Relaxed surfaces of La3BiO6 (R-3)

Miller indices refer to the conventional cell with roughly a = 10.3 Å, c = 12.0 Å. A slab's termination, or an adsorbate's site, needn't be the most stable one. Unless it was free, the lattice is the bulk crystal's, which may come from another functional.

A (0001) slab (6 Bi, 18 La and 36 O atoms), relaxed in r2SCAN with the first 20 atoms held:
60
Lattice="10.2529 0 0 5.1265 8.8793 0 0 0 26.7399" pbc="T T F"
Bi 10.253 5.92 11.803
O 8.153 0.254 12.653
O 1.27 1.692 12.653
O 5.957 6.934 12.653
La 3.566 0.947 13.293
La 7.65 2.614 13.293
O 9.146 4.5 13.341
La 4.164 5.318 13.293
O 12.035 5.671 13.341
O 9.577 7.588 13.341
Bi 0 0 13.795
O 5.802 1.292 14.249
O 3.344 3.209 14.249
O 6.233 4.379 14.249
La 11.216 3.561 14.297
La 7.729 6.265 14.297
La 11.814 7.932 14.297
O 9.423 1.945 14.937
O 14.11 7.188 14.937
O 7.226 8.626 14.937
Bi 0 0 7.731
O 9.602 1.563 8.909
O 14.352 7.534 8.909
O 6.805 8.662 8.909
O 5.867 1.227 9.122
O 3.255 3.185 9.122
O 6.257 4.468 9.122
La 8.559 3.911 9.317
La 12.84 5.457 9.317
La 9.36 8.391 9.317
O 10.898 4.207 10.016
O 8.448 6.217 10.016
O 11.413 7.334 10.016
Bi 5.126 2.96 10.151
La 7.774 0.302 10.387
La 1.502 1.996 10.387
La 6.104 6.581 10.387
O 3.53 0.831 10.889
O 7.768 2.642 10.889
O 4.081 5.407 10.889
Bi 5.126 2.96 16.036
O 11.281 3.72 16.502
O 7.834 6.129 16.502
O 11.643 7.91 16.502
O 4.024 1.601 17.429
O 6.854 2.685 17.429
O 4.501 4.593 17.429
La 9.344 2.209 17.46
Bi 10.253 5.92 17.511
La 13.921 6.987 17.46
La 7.494 8.562 17.46
La 6.068 0.419 18.242
La 2.456 3.415 18.242
La 6.856 5.045 18.242
O 8.338 0.256 18.291
O 1.179 1.53 18.291
O 5.862 7.093 18.291
O 9.133 4.362 18.553
O 12.162 5.728 18.553
O 9.464 7.668 18.553
